Relaxed structures: amorphous SiO2/HfO2 with an oxide layer of 75% In and 25% Zr

Each slab has the added oxide between SiO2 below and HfO2 above. Learned potentials melted, quenched and relaxed it. DFT then relaxed only its middle, for up to 12 steps.

A slab (Hf24In6O109Si24Zr2), relaxed in r2SCAN:
165
Lattice="10.5 0 0 0 10.5 0 0 0 29" pbc="T T F"
O 4.413 2.258 5.252
O 3.94 5.146 5.302
O 2.058 3.404 5.441
O 4.41 7.723 5.556
O 5.436 10.142 5.643
O 2.868 0.084 5.713
O 1.858 6.798 5.711
Si 3.628 3.621 5.786
O 9.622 7.086 5.76
O 0.536 1.276 5.949
O 7.02 7.79 5.918
Si 4.308 0.776 6
Si 3.434 6.524 6.038
O 0.703 9.109 6.13
Si 5.616 8.594 6.207
O 10.113 3.799 6.281
Si 0.883 2.815 6.37
O 7.891 5.193 6.391
Si 0.564 7.515 6.388
Si 1.424 10.497 6.449
Si 8.194 6.815 6.511
O 8.135 2.381 7.102
Si 8.693 3.921 7.055
O 3.928 3.719 7.375
O 4.317 1.161 7.592
O 3.536 6.479 7.648
O 5.439 8.671 7.824
O 1.507 2.741 7.886
O 0.491 7.145 7.984
O 1.609 0.13 8.071
O 6.822 0.281 8.12
O 8.406 7.182 8.092
Si 4.563 2.6 8.329
Si 7.302 1.797 8.386
O 6.127 2.892 8.427
O 8.848 4.271 8.615
Si 1.221 1.483 8.873
O 10.11 1.719 8.948
Si 9.74 7.282 9.03
Si 6.03 9.64 8.974
Si 3.057 6.734 9.175
O 2.485 8.252 9.523
Si 9.373 3.022 9.581
O 2.021 5.543 9.664
O 7.989 2.176 9.878
O 4.089 2.611 9.872
O 9.863 5.949 9.89
O 7.208 9.011 9.866
O 4.722 9.832 9.927
O 4.367 7.011 10.155
O 9.999 8.349 10.27
O 1.612 1.4 10.415
Si 0.673 5.25 10.526
Si 3.813 8.578 10.497
O 10.487 3.724 10.603
Si 3.967 2.855 11.47
O 2.496 3.681 11.601
In 7.878 9.264 11.701
Si 1.798 2.174 11.821
Si 10.454 7.693 11.766
O 0.685 6.176 11.9
O 3.543 8.813 12.021
O 5.302 3.347 12.205
O 3.273 1.573 12.276
O 8.911 7.415 12.374
O 0.718 8.73 12.638
O 6.143 9.387 12.705
O 0.533 2.177 12.802
O 8.91 10.49 12.932
O 8.796 3.725 13.377
In 8.77 5.837 13.623
In 2.49 8.911 13.678
Zr 6.504 3.428 13.783
Si 10.262 3.109 13.892
O 6.735 5.41 14.082
Si 5.59 9.542 14.164
O 0.638 4.362 14.334
O 4.777 0.368 14.645
O 7.248 1.763 14.569
O 4.622 8.296 14.617
Hf 8.736 0.412 14.741
O 1.708 10.264 15.01
O 10.002 2.084 15.169
O 1.634 7.527 15.216
O 6.948 9.753 15.171
O 3.528 5.318 15.323
In 5.305 6.5 15.298
O 5.404 3.217 15.461
O 9.595 6.19 15.468
Hf 1.578 5.574 15.654
O 9.395 9.414 15.982
Hf 5.854 1.146 16.121
O 7.198 7.235 16.124
Hf 0.872 9.129 16.273
O 2.178 3.536 16.647
Si 8.477 6.335 16.622
Hf 4.136 3.92 16.918
In 0.617 2.325 17.014
O 7.745 0.837 17.104
Hf 7.535 9.088 17.143
O 8.131 4.923 17.302
O 5.062 5.826 17.268
O 5.587 9.848 17.382
O 0.953 0.392 17.582
O 4.677 1.944 17.555
O 1.264 5.849 17.578
O 9.007 7.353 17.776
O 1.687 8.507 18.045
O 9.696 2.805 18.457
O 8.591 9.619 18.793
O 4.622 4.088 18.906
Zr 8.494 1.146 19.114
O 3.914 7.849 19.086
O 6.621 8.062 19.102
Hf 8.538 4.399 19.15
Hf 5.027 6.134 19.238
Hf 5.06 9.417 19.241
Hf 1.534 6.784 19.266
O 7.313 2.858 19.402
Hf 1.367 10.03 19.354
In 5.309 2.286 19.553
Hf 8.771 7.814 19.709
O 3.317 0.039 19.86
O 6.52 0.408 19.906
O 6.971 5.576 19.915
O 10.047 5.754 19.858
O 0.166 8.367 19.939
O 10.278 0.556 20.002
O 3.096 5.707 19.979
O 1.514 1.691 21.567
O 5.015 1.689 21.565
O 8.516 1.688 21.565
O 1.514 6.941 21.575
O 5.013 6.939 21.57
O 8.519 6.938 21.573
O 1.516 4.415 21.767
O 5.015 4.415 21.766
O 8.518 4.413 21.765
O 1.517 9.664 21.764
O 5.017 9.663 21.762
O 8.52 9.662 21.765
Hf 6.769 0.276 22.049
Hf 3.267 0.278 22.05
Hf 10.268 0.278 22.052
Hf 3.266 5.53 22.058
Hf 6.767 5.527 22.056
Hf 10.267 5.529 22.059
Hf 1.516 2.942 23.153
Hf 5.016 2.939 23.151
Hf 8.517 2.939 23.151
Hf 1.517 8.194 23.157
Hf 5.017 8.192 23.154
Hf 8.519 8.191 23.156
O 3.268 1.647 23.521
O 6.766 1.647 23.519
O 10.264 1.646 23.524
O 3.272 6.898 23.53
O 6.764 6.899 23.524
O 10.265 6.896 23.533
O 3.265 4.088 23.581
O 6.766 4.088 23.579
O 10.266 4.087 23.581
O 3.266 9.34 23.577
O 6.768 9.34 23.576
O 10.269 9.338 23.581

A slab (Hf24In6O109Si24Zr2), relaxed in r2SCAN:
165
Lattice="10.5 0 0 0 10.5 0 0 0 29" pbc="T T F"
O 0.461 9.756 5.185
O 0.655 1.933 5.29
O 9.621 7.134 5.38
O 3.019 0.403 5.618
O 9.746 4.379 5.684
Si 1.363 0.512 5.794
Si 9.87 8.713 5.878
O 8.379 9.39 5.868
Si 10.28 2.947 6.275
Si 9.252 5.818 6.328
O 5.738 10.232 6.297
O 7.651 5.815 6.733
O 3.642 8.702 6.736
Si 4.124 10.233 6.675
O 8.962 2.128 6.813
O 4.944 6.432 6.811
Si 7.14 9.61 6.925
O 2.16 6.698 7.274
O 0.056 8.493 7.331
O 1.25 0.537 7.411
Si 3.674 7.267 7.446
Si 6.43 6.566 7.526
O 0.745 3.134 7.59
O 6.796 8.162 7.589
O 10.139 5.967 7.684
Si 0.728 7.141 7.927
O 7.773 0.113 8.039
O 4.055 0.388 8.168
Si 8.644 1.46 8.265
Si 0.999 1.764 8.447
O 10.087 1.221 9.039
O 6.143 5.999 9.047
O 3.961 7.389 9.041
O 8.078 2.529 9.321
O 2.254 1.9 9.429
Si 3.197 0.561 9.526
O 1.012 7.446 9.503
O 2.148 9.841 9.57
Si 4.884 6.484 10.068
Si 1.429 8.705 10.443
Si 8.808 2.096 10.745
O 4.123 0.739 10.815
O 8.516 0.515 10.853
O 3.818 5.462 10.876
O 0.073 9.261 11.139
O 5.577 7.378 11.245
O 10.297 2.536 11.257
O 7.975 8.569 11.311
O 2.585 8.441 11.558
Si 9.085 9.722 11.625
O 7.921 2.912 11.753
Si 6.544 8.429 12.054
O 1.787 3.807 12.175
Si 2.855 5.05 12.198
O 5.807 9.851 12.213
Si 4.809 0.614 12.274
O 6.254 4.656 12.412
O 5.652 1.965 12.588
Si 0.352 3.166 12.647
Si 6.693 3.172 12.687
O 1.933 6.306 12.671
Si 2.556 7.774 13.036
O 9.139 10.115 13.172
O 9.848 4.326 13.282
O 3.857 4.746 13.432
O 3.726 0.509 13.475
O 6.806 7.786 13.525
O 0.37 2.023 13.85
In 5.667 6.025 13.756
O 3.986 7.503 13.815
O 1.776 8.708 14.054
O 7.542 3.132 14.182
In 0.357 10.153 14.205
Si 8.691 4.351 14.423
O 7.806 5.664 14.661
O 9.899 8.545 15.21
Zr 3.728 1.096 15.378
O 5.042 2.633 15.371
In 3.702 4.169 15.409
In 7.877 7.691 15.432
O 2.328 2.726 15.466
O 5.644 0.306 15.72
O 9.407 3.877 15.827
O 5.045 5.632 15.841
O 1.657 0.337 15.886
In 7.027 1.986 15.941
In 3.77 7.477 15.925
Zr 0.409 2.215 16.014
O 9.095 1.056 16.139
O 1.693 6.822 16.175
O 5.854 8.074 16.158
Si 0.262 7.628 16.267
O 9.5 6.604 16.504
Hf 5.816 9.674 17.336
O 7.774 8.896 17.445
O 3.709 9.059 17.398
O 7.15 3.586 17.468
O 0.428 8.73 17.545
O 0.696 3.572 17.582
O 3.669 1.118 17.688
O 3.771 3.913 17.716
Hf 9.049 4.932 17.66
O 7.182 0.87 17.933
O 7.364 6.137 17.92
O 3.804 6.43 17.946
O 0.365 1.034 17.961
Hf 2.104 10.342 18.036
Hf 9.037 10.449 18.031
Hf 5.566 5.137 18.05
Hf 2.12 5.101 18.331
O 0.296 5.917 18.39
O 5.675 8.859 19.248
Hf 3.872 2.421 19.314
Hf 7.21 2.421 19.342
O 9.093 3.622 19.255
Hf 7.466 7.666 19.339
Hf 0.354 2.528 19.406
Hf 0.292 7.653 19.44
Hf 3.882 7.836 19.407
O 5.578 3.714 19.485
O 2.106 8.918 19.491
O 9.175 8.951 19.501
O 2.104 3.674 19.723
O 2.123 1.122 19.774
O 9.042 1.153 19.766
O 5.589 6.393 19.787
O 5.521 1.257 19.875
O 2.192 6.438 19.887
O 9.023 6.463 19.91
O 0.337 2.327 21.496
O 3.834 2.328 21.493
O 7.336 2.329 21.494
O 0.339 7.58 21.49
O 3.837 7.578 21.491
O 7.339 7.58 21.491
O 0.334 5.051 21.69
O 3.837 5.052 21.689
O 7.335 5.051 21.688
O 0.336 10.3 21.69
O 3.836 10.301 21.686
O 7.338 10.303 21.688
Hf 2.086 0.915 21.978
Hf 5.587 0.916 21.976
Hf 9.088 0.916 21.979
Hf 2.086 6.165 21.974
Hf 5.586 6.167 21.975
Hf 9.084 6.165 21.976
Hf 0.335 3.579 23.08
Hf 3.836 3.579 23.078
Hf 7.334 3.579 23.078
Hf 0.336 8.827 23.077
Hf 3.836 8.829 23.076
Hf 7.337 8.83 23.076
O 5.585 2.283 23.448
O 2.086 7.533 23.445
O 5.588 7.535 23.446
O 9.086 7.534 23.447
O 2.086 2.283 23.451
O 9.087 2.284 23.451
O 2.086 4.725 23.501
O 5.585 4.725 23.503
O 9.082 4.725 23.504
O 2.087 9.974 23.503
O 5.586 9.975 23.5
O 9.085 9.976 23.505

A slab (Hf24In6O109Si24Zr2), relaxed in r2SCAN:
165
Lattice="10.5 0 0 0 10.5 0 0 0 29" pbc="T T F"
O 3.448 8.718 5.159
O 0.634 7.739 5.314
O 6.03 9.548 5.288
O 8.596 8.468 5.647
O 4.009 0.845 5.755
O 7.993 0.663 5.92
Si 2.166 7.961 5.885
Si 4.506 9.771 5.87
O 9.42 3.087 6.039
O 9.349 5.873 6.13
O 2.666 6.396 6.111
Si 7.485 9.611 6.061
O 3.148 3.468 6.222
Si 9.773 7.464 6.203
O 10.472 0.589 6.305
Si 9.185 1.55 6.598
Si 3.411 1.947 6.818
Si 9.834 4.478 6.844
Si 2.521 4.906 6.819
O 0.948 4.583 6.993
O 1.863 9.152 6.999
Si 1.078 0.036 7.36
O 2.069 1.305 7.476
O 4.611 9.432 7.468
O 7.209 9.273 7.624
O 10.144 7.732 7.78
O 4.399 2.02 8.115
O 8.902 1.745 8.198
O 3.348 5.159 8.176
O 9.188 4.302 8.332
Si 5.838 8.989 8.422
O 0.243 10.16 8.7
O 5.655 7.423 8.811
Si 10.362 8.642 9.112
Si 9.081 2.969 9.247
Si 4.675 1.003 9.423
O 5.716 10.226 9.482
Si 3.406 4.991 9.777
O 3.259 0.374 9.99
O 1.065 7.979 9.963
O 10.444 2.969 10.125
O 9.101 8.683 10.136
O 3.139 3.463 10.237
O 4.863 5.51 10.242
O 7.87 2.928 10.335
Si 5.92 6.703 10.257
O 7.42 6.088 10.388
O 5.247 2.016 10.542
O 2.297 5.828 10.561
O 10.147 5.897 10.781
Si 1.053 6.706 10.971
O 1.042 1.031 11.344
Si 2.552 0.479 11.449
Si 4.098 2.796 11.376
Si 8.657 5.922 11.435
O 5.665 7.797 11.452
Si 0.277 2.406 11.607
Si 8.93 8.762 11.76
Si 8.023 2.961 11.965
O 7.592 9.601 12.022
O 2.4 9.572 12.218
O 3.327 1.663 12.268
O 4.617 3.962 12.295
O 8.464 4.542 12.279
O 9.347 2.086 12.366
O 8.657 7.255 12.357
O 1.234 7.239 12.506
Si 6.158 8.984 12.483
O 10.216 9.362 12.517
O 0.984 3.44 12.651
O 5.2 10.232 12.783
O 6.858 2.501 12.952
Si 1.181 8.812 12.999
Zr 5.607 3.868 13.976
O 6.354 8.315 13.97
In 0.035 3.637 14.389
O 6.825 5.373 14.391
Zr 5.723 0.633 14.562
O 1.341 9.017 14.573
O 4.066 5.082 14.675
In 5.229 6.817 14.727
O 5.301 2.453 15.24
O 7.398 0.085 15.306
O 9.12 3.745 15.804
O 3.621 7.399 15.946
In 7.709 8.732 16.004
O 4.418 10.45 15.957
O 1.198 3.99 16.066
In 2.635 5.482 16.071
In 7.986 5.506 16.098
O 9.191 7.232 16.083
In 2.694 9.236 16.053
O 6.376 7.094 16.482
O 1.478 6.219 17.655
O 1.174 9.169 17.679
O 1.066 1.812 17.84
O 9.06 1.817 17.779
O 3.812 2.116 17.837
Hf 10.239 3.48 17.756
O 6.779 4.87 17.753
O 4.068 5.434 17.775
O 6.351 9.208 17.83
O 9.055 9.16 17.776
O 6.298 1.952 17.944
O 9.432 5.404 17.941
Hf 10.216 7.314 17.962
Hf 5.011 7.38 18.047
O 3.822 9.022 17.963
Hf 4.942 0.356 18.12
Hf 10.248 0.252 18.3
Hf 5.107 3.665 18.271
Hf 2.416 2.095 19.337
Hf 7.679 1.937 19.392
Hf 7.847 5.349 19.407
Hf 2.435 5.563 19.373
O 8.742 7.262 19.424
Hf 2.379 8.987 19.442
Hf 7.621 9.021 19.402
O 8.858 3.605 19.528
O 1.036 3.863 19.499
O 3.476 0.314 19.577
O 3.53 7.242 19.62
O 8.789 0.218 19.748
O 3.576 3.82 19.674
O 6.227 7.226 19.685
O 0.933 7.358 19.82
O 0.974 0.183 19.885
O 6.208 0.226 19.855
O 6.285 3.734 19.909
O 2.11 2.014 21.497
O 7.36 2.004 21.498
O 2.112 5.502 21.492
O 7.362 5.506 21.495
O 2.112 9.005 21.496
O 7.363 9 21.497
O 4.835 2.003 21.691
O 10.083 2.008 21.688
O 4.837 5.503 21.688
O 10.086 5.506 21.685
O 4.836 9.002 21.688
O 10.088 9.009 21.69
Hf 0.7 0.259 21.981
Hf 5.951 0.253 21.981
Hf 0.703 3.757 21.978
Hf 5.951 3.755 21.98
Hf 0.703 7.255 21.976
Hf 5.955 7.253 21.981
Hf 3.366 2.005 23.079
Hf 8.617 2.005 23.081
Hf 3.367 5.503 23.076
Hf 8.62 5.504 23.078
Hf 3.368 9.002 23.078
Hf 8.618 9.003 23.079
O 2.074 0.261 23.45
O 2.076 7.254 23.448
O 4.514 0.252 23.503
O 7.323 0.254 23.451
O 9.764 0.256 23.506
O 2.075 3.761 23.454
O 4.517 3.753 23.504
O 7.326 3.757 23.451
O 9.767 3.755 23.504
O 4.516 7.253 23.505
O 7.327 7.255 23.454
O 9.768 7.254 23.5

A slab (Hf24In6O109Si24Zr2), relaxed in r2SCAN:
165
Lattice="10.5 0 0 0 10.5 0 0 0 29" pbc="T T F"
O 6.463 9.793 5.223
O 0.962 0.732 5.277
O 8.982 10.395 5.284
O 3.79 0.089 5.505
O 9.45 2.54 5.525
O 8.366 7.775 5.461
O 7.145 3.904 5.604
O 9.337 5.275 5.834
Si 7.912 9.303 5.802
Si 9.97 1.032 5.884
O 4.889 5.607 5.907
O 4.597 8.189 5.951
Si 2.286 0.317 6.141
O 4.737 3.018 6.147
Si 5.062 9.721 6.061
Si 8.681 3.822 6.172
Si 5.747 4.28 6.339
Si 9.066 6.73 6.516
Si 4.341 6.861 6.812
O 0.046 7.358 6.846
O 1.889 9.407 6.852
O 2.49 1.681 7.014
O 2.732 6.909 7.157
Si 3.699 2.698 7.337
Si 1.471 7.931 7.41
O 7.829 9.237 7.436
O 9.979 0.842 7.5
O 5.452 10.163 7.6
O 8.748 3.639 7.792
O 8.011 6.479 7.775
O 3.157 4.156 7.877
O 6.177 4.528 7.89
O 5.326 6.929 8.122
O 0.675 4.201 8.516
Si 6.609 5.971 8.496
Si 6.807 9.943 8.49
O 4.516 2.015 8.556
O 1.497 8.147 8.991
O 7.758 0.638 9.052
Si 9.41 0.714 9.051
Si 9.748 3.653 9.066
Si 2.152 4.457 9.123
O 9.809 2.156 9.697
O 6.294 9.023 9.751
O 2.372 5.878 9.912
O 7.038 5.952 10.019
O 10.005 9.964 9.955
Si 3.932 2.413 10.051
O 2.508 3.206 10.085
O 9.31 4.702 10.214
O 9.383 7.392 10.216
Si 2.318 7.496 10.225
O 3.781 8.146 10.516
Si 8.553 6.06 10.637
O 4.998 3.411 10.767
O 3.604 1.114 10.954
Si 5.303 8.622 11.002
Si 10.153 8.641 10.957
O 1.217 8 11.357
O 5.86 7.392 11.88
O 5.275 9.969 11.926
O 8.247 6.126 12.211
Si 4.277 0.683 12.358
Si 4.96 3.729 12.362
O 9.665 8.862 12.47
O 6.08 4.813 12.738
O 3.558 4.447 12.776
Si 6.718 6.326 12.774
O 5.026 2.111 12.927
O 3.466 0.16 13.61
In 0.588 8.025 13.799
O 2.003 6.424 14.023
Si 2.666 4.883 14.078
O 6.898 6.915 14.234
O 7.34 2.683 14.348
O 1.009 9.999 14.305
O 1.733 3.632 14.455
O 7.538 10.075 14.53
In 6.217 1.042 14.698
In 9.495 10.385 14.803
O 3.657 5.039 15.412
O 9.704 8.109 15.504
Hf 2.881 10.183 15.501
O 9.368 5.085 15.635
Zr 8.063 6.639 15.801
O 4.509 1.322 15.868
O 9.55 1.689 15.904
Zr 8.216 3.427 15.863
O 4.343 8.682 15.883
In 2.796 2.831 16.008
In 3.073 6.992 15.971
O 6.855 5.002 16.2
O 1.751 8.638 16.305
O 1.772 1.019 16.54
O 6.776 2.754 17.439
O 6.918 7.372 17.368
O 1.486 6.422 17.533
Hf 0.139 8.307 17.521
O 1.342 3.399 17.59
In 5.384 4.88 17.626
O 6.564 10.276 17.635
Hf 0.027 1.593 17.692
O 4.045 3.2 17.723
O 9.728 10.131 17.69
O 9.311 3.344 17.82
O 4.23 6.687 17.769
O 9.364 6.69 17.766
O 3.938 10.263 17.843
Hf 5.319 8.598 17.895
Hf 5.325 1.4 18.056
Hf 0.077 4.992 18.119
O 6.833 5.01 19.142
O 1.514 8.569 19.061
O 1.511 1.39 19.236
Hf 7.881 6.853 19.241
Hf 8.01 10.196 19.196
Hf 7.851 3.173 19.26
Hf 2.655 3.252 19.293
Hf 2.752 6.651 19.258
Hf 2.636 10.223 19.342
O 6.698 8.541 19.532
O 6.732 1.439 19.582
O 9.279 1.464 19.552
O 1.467 4.969 19.606
O 4.031 1.537 19.721
O 3.977 4.947 19.692
O 9.294 5.009 19.733
O 4.014 8.428 19.675
O 9.252 8.475 19.651
O 8.136 3.23 21.345
O 8.139 6.728 21.342
O 8.136 10.234 21.345
O 2.884 3.217 21.366
O 2.886 6.716 21.358
O 2.883 10.228 21.359
O 5.409 3.228 21.548
O 0.164 6.73 21.549
O 5.41 6.726 21.539
O 5.407 10.23 21.542
O 0.162 3.228 21.558
O 0.161 10.23 21.554
Hf 4.289 1.478 21.845
Hf 9.546 1.48 21.837
Hf 4.292 4.976 21.844
Hf 9.547 4.98 21.833
Hf 4.293 8.476 21.836
Hf 9.548 8.48 21.834
Hf 1.627 3.225 22.95
Hf 6.881 3.23 22.93
Hf 1.629 6.725 22.943
Hf 6.88 6.729 22.925
Hf 1.629 10.226 22.945
Hf 6.877 10.23 22.927
O 2.92 1.47 23.323
O 8.168 1.483 23.302
O 2.919 4.974 23.318
O 8.168 4.984 23.297
O 2.92 8.471 23.307
O 8.168 8.48 23.295
O 0.477 1.477 23.374
O 5.729 1.479 23.364
O 0.476 4.98 23.37
O 5.729 4.983 23.364
O 0.478 8.477 23.371
O 5.729 8.48 23.357

A slab (Hf24In6O109Si24Zr2), relaxed in r2SCAN:
165
Lattice="10.5 0 0 0 10.5 0 0 0 29" pbc="T T F"
O 3.967 4.629 5.236
O 3.258 1.998 5.471
O 1.226 3.705 5.527
O 4.621 7.228 5.569
Si 2.859 3.557 5.831
O 6.643 5.344 5.899
Si 5.016 5.669 5.983
O 6.356 9.007 6.233
O 9.648 1.973 6.299
O 9.304 4.615 6.279
O 8.404 7.239 6.337
O 3.869 9.921 6.287
Si 10.417 3.417 6.509
Si 4.815 8.59 6.503
O 8.76 9.915 6.46
Si 3.644 0.997 6.718
Si 8.084 5.656 6.663
Si 7.81 8.662 6.865
Si 8.967 0.831 7.248
O 5.014 1.647 7.306
O 2.965 3.715 7.442
O 4.716 5.544 7.561
O 7.546 1.38 7.806
O 2.458 1.23 7.86
O 0.539 3.223 8.028
O 4.599 8.04 8.032
O 2.336 6.853 8.216
O 8.011 5.58 8.292
Si 2.073 2.758 8.394
O 9.85 0.458 8.542
Si 6.07 1.26 8.453
Si 3.93 6.607 8.458
O 7.625 8.585 8.498
O 5.637 10.237 8.822
O 10.43 6.488 9.016
O 0.984 8.976 9.108
Si 1.254 7.376 9.333
Si 9.019 5.935 9.548
Si 6.489 9.074 9.582
Si 0.106 10.165 9.759
O 6.104 2.051 9.857
O 2.228 3.191 9.912
O 4.114 6.037 9.929
O 5.606 8.006 10.399
O 9.277 4.639 10.51
O 8.422 7.061 10.561
O 0.706 0.829 10.768
O 1.705 7.207 10.834
O 7.439 9.553 10.812
O 9.89 9.299 10.936
Si 5.038 6.659 11.062
O 3.987 2.107 11.336
Si 8.572 8.495 11.268
Si 5.557 1.877 11.382
Si 2.819 3.184 11.419
O 6.221 5.612 11.39
O 3.237 4.573 12.042
O 5.706 0.466 12.128
Si 9.493 4.287 12.08
Si 0.457 1.625 12.177
O 9.697 2.666 12.16
O 6.255 3.075 12.231
O 1.709 2.582 12.42
O 4.195 6.982 12.39
In 2.036 6.163 12.512
Si 6.59 4.592 12.558
O 8.155 4.685 12.922
O 0.078 5.252 12.857
O 8.563 8.164 12.869
O 0.413 0.686 13.551
O 1.113 7.811 13.682
O 5.844 5.179 13.911
Hf 5.345 10.237 13.927
In 1.876 9.708 14.046
O 3.459 0.788 14.051
O 6.238 8.237 14.101
Si 7.807 8.682 14.219
O 3.745 8.856 14.19
O 7.52 10.272 14.297
In 10.051 6.699 14.421
Zr 4.393 7.025 14.409
O 5.849 1.683 14.693
O 2.824 5.885 14.851
O 9.253 2.861 15.329
O 8.769 8.09 15.39
In 7.726 1.51 15.511
Si 6.115 5.102 15.525
In 0.452 1.645 15.622
Zr 4.031 1.894 15.554
O 2.213 2.915 15.634
O 5.226 3.822 16.022
O 7.63 4.987 15.968
O 0.014 5.365 15.991
O 5.439 6.449 16.078
O 5.018 10.223 16.113
O 1.706 10.361 16.122
O 9.25 0.292 16.399
In 2.069 4.835 16.483
Hf 9.177 4.221 16.921
O 0.154 2.875 17.546
O 3.547 7.873 17.469
O 4.032 2.119 17.61
O 7.331 2.638 17.567
O 7.241 7.989 17.608
Hf 5.403 9.057 17.618
Hf 8.816 9.38 17.688
O 0.184 8.431 17.778
Hf 2.071 9.307 17.785
Hf 5.418 3.686 18.051
O 3.857 4.928 18.177
O 1.602 5.857 18.328
O 6.875 10.361 18.269
O 9.126 5.694 18.535
O 3.974 10.032 18.71
O 1.626 0.393 18.898
O 6.462 5.03 18.989
O 9.239 0.356 19.086
Hf 3.534 6.66 19.089
Hf 7.479 1.495 19.238
Hf 0.209 1.837 19.232
Hf 7.325 6.74 19.188
Hf 0.147 6.896 19.168
Hf 3.475 1.35 19.314
O 5.399 7.684 19.537
O 5.476 2.382 19.698
O 1.987 7.984 19.701
O 8.926 8.041 19.725
O 2.002 2.735 19.782
O 8.972 2.819 19.78
O 0.219 1.516 21.364
O 3.724 1.517 21.369
O 7.22 1.518 21.367
O 0.222 6.766 21.364
O 3.723 6.767 21.367
O 7.217 6.767 21.369
O 0.223 4.042 21.559
O 3.724 4.044 21.56
O 7.218 4.045 21.561
O 0.221 9.293 21.559
O 3.724 9.293 21.56
O 7.219 9.295 21.559
Hf 1.974 2.928 21.847
Hf 8.97 2.928 21.849
Hf 1.972 8.179 21.846
Hf 5.472 8.176 21.85
Hf 8.971 8.179 21.848
Hf 5.471 2.926 21.851
Hf 0.223 0.266 22.948
Hf 0.223 5.513 22.948
Hf 3.724 0.263 22.951
Hf 7.222 0.264 22.951
Hf 3.723 5.513 22.951
Hf 7.22 5.513 22.953
O 1.968 1.559 23.321
O 5.475 1.557 23.327
O 8.974 1.558 23.323
O 1.969 6.807 23.317
O 5.471 6.806 23.325
O 8.973 6.805 23.318
O 1.975 4.365 23.374
O 5.47 4.363 23.382
O 8.971 4.364 23.375
O 1.974 9.618 23.372
O 5.473 9.614 23.378
O 8.971 9.616 23.374

A slab (Hf24In6O109Si24Zr2), relaxed in r2SCAN:
165
Lattice="10.5 0 0 0 10.5 0 0 0 29" pbc="T T F"
O 2.502 4.258 5.012
O 5.231 5.897 5.234
O 10.445 3.09 5.43
Si 3.899 4.96 5.661
O 7.493 2.953 5.856
O 7.966 6.501 5.891
Si 1.437 3.488 6.025
O 4.702 3.563 5.989
Si 9.06 3.06 6.371
Si 6.396 6.218 6.378
O 0.376 6.528 6.404
O 3.147 6.063 6.634
O 2.119 2.193 6.689
Si 6.14 3.351 6.738
Si 9.309 6.097 6.774
O 9.16 4.525 7.015
O 5.918 7.503 7.234
O 6.425 4.864 7.315
Si 1.668 5.991 7.324
O 9.197 1.808 7.404
O 1.319 4.409 7.385
O 5.834 2.175 7.808
O 5.696 10.062 7.972
O 3.481 0.656 8.054
Si 2.323 1.757 8.241
O 9.209 6.753 8.222
Si 6.169 8.598 8.393
Si 5.029 0.92 8.472
O 7.749 8.847 8.585
O 0.892 1.212 8.763
O 1.892 6.64 8.804
Si 9.854 1.72 8.886
O 3.038 2.853 9.225
Si 8.911 7.93 9.296
O 4.395 5.281 9.372
O 9.069 0.63 9.748
O 9.535 3.083 9.745
O 5.468 7.9 9.689
O 10.141 8.88 9.754
O 5.163 1 10.068
Si 3.543 4.092 10.093
Si 4.775 6.604 10.32
Si 1.968 6.365 10.401
O 2.205 4.766 10.681
O 8.554 7.092 10.666
Si 9.921 10.174 10.773
O 3.338 7.089 10.931
O 0.801 0.385 11.243
Si 8.839 3.371 11.21
O 7.194 3.578 11.242
O 0.652 6.788 11.163
O 4.53 3.527 11.328
O 5.747 5.898 11.418
O 9.458 4.792 11.593
Si 9.653 6.37 11.624
In 4.305 1.215 11.81
Si 5.926 4.349 11.866
O 8.978 9.811 12.021
O 9.274 2.265 12.317
In 0.895 1.878 12.647
O 5.764 0.97 13.146
O 2.804 0.893 13.16
O 9.589 6.735 13.183
O 1.375 3.756 13.385
O 5.903 4.352 13.477
In 8.692 0.505 13.641
O 0.998 8.579 13.729
Si 10.111 7.887 14.164
O 0.406 0.617 14.309
O 8.811 8.775 14.468
Si 5.541 0.303 14.598
Hf 2.233 9.91 14.554
O 4.345 9.66 14.677
O 3.688 3.923 14.79
Si 2.031 4.09 14.788
Si 5.071 4.843 14.794
O 4.719 6.4 14.925
O 7.078 10.33 14.868
O 8.765 2.129 15.238
O 1.78 5.511 15.527
O 5.337 1.541 15.694
O 10.37 7.278 15.681
O 1.688 2.92 15.887
O 2.481 8.048 15.935
In 0.062 1.526 16.142
O 5.888 4.31 16.097
Si 1.339 6.911 16.245
Zr 7.81 8.894 16.229
O 2.283 0.32 16.392
In 7.159 2.544 16.397
Zr 4.616 7.822 16.42
In 3.55 2.181 16.5
O 5.874 9.441 16.733
O 9.236 10.184 16.672
O 6.448 6.906 17.009
O 1.206 6.651 17.839
O 4.012 6.362 17.953
O 7.425 1.152 18.121
O 3.97 3.728 18.083
O 7.357 3.821 18.11
Hf 5.835 5.2 18.114
O 4.143 1.06 18.245
O 0.442 1.227 18.172
O 0.795 3.926 18.314
O 3.971 8.981 18.271
O 7.708 9.027 18.42
O 0.577 9.198 18.466
Hf 2.349 5.049 18.62
Hf 2.269 10.388 18.569
Hf 5.82 10.356 18.644
Hf 9.339 10.381 18.707
O 9.351 6.674 19.576
O 5.98 6.581 19.678
Hf 0.451 2.667 19.785
Hf 7.573 2.656 19.802
Hf 0.575 7.669 19.775
Hf 4.07 7.682 19.83
O 2.277 1.391 19.905
Hf 4.124 2.491 19.857
Hf 7.711 7.656 19.911
O 9.227 1.386 20.004
O 5.845 1.36 20.091
O 2.349 6.537 20.064
O 5.735 3.934 20.162
O 9.273 3.824 20.329
O 2.44 3.894 20.305
O 2.421 9.109 20.258
O 5.764 9.099 20.252
O 9.348 9.104 20.35
O 0.578 2.722 21.934
O 4.075 2.722 21.934
O 7.577 2.725 21.933
O 0.579 7.973 21.936
O 4.077 7.973 21.937
O 7.58 7.974 21.936
O 7.582 0 22.127
O 0.584 5.25 22.131
O 4.082 5.249 22.13
O 7.583 5.251 22.128
O 0.582 10.498 22.13
O 4.081 10.498 22.13
Hf 2.332 4.134 22.42
Hf 5.832 4.135 22.418
Hf 9.332 4.136 22.418
Hf 2.331 9.385 22.422
Hf 5.831 9.386 22.419
Hf 9.331 9.386 22.42
Hf 0.582 1.471 23.518
Hf 4.082 1.471 23.518
Hf 7.583 1.472 23.517
Hf 0.584 6.721 23.52
Hf 4.084 6.719 23.52
Hf 7.584 6.72 23.519
O 2.333 0.323 23.944
O 5.834 0.324 23.943
O 9.332 0.324 23.944
O 2.328 2.764 23.893
O 5.829 2.765 23.889
O 9.329 2.765 23.889
O 2.335 5.572 23.945
O 5.835 5.574 23.944
O 9.333 5.574 23.944
O 2.329 8.014 23.895
O 5.83 8.015 23.892
O 9.332 8.015 23.893
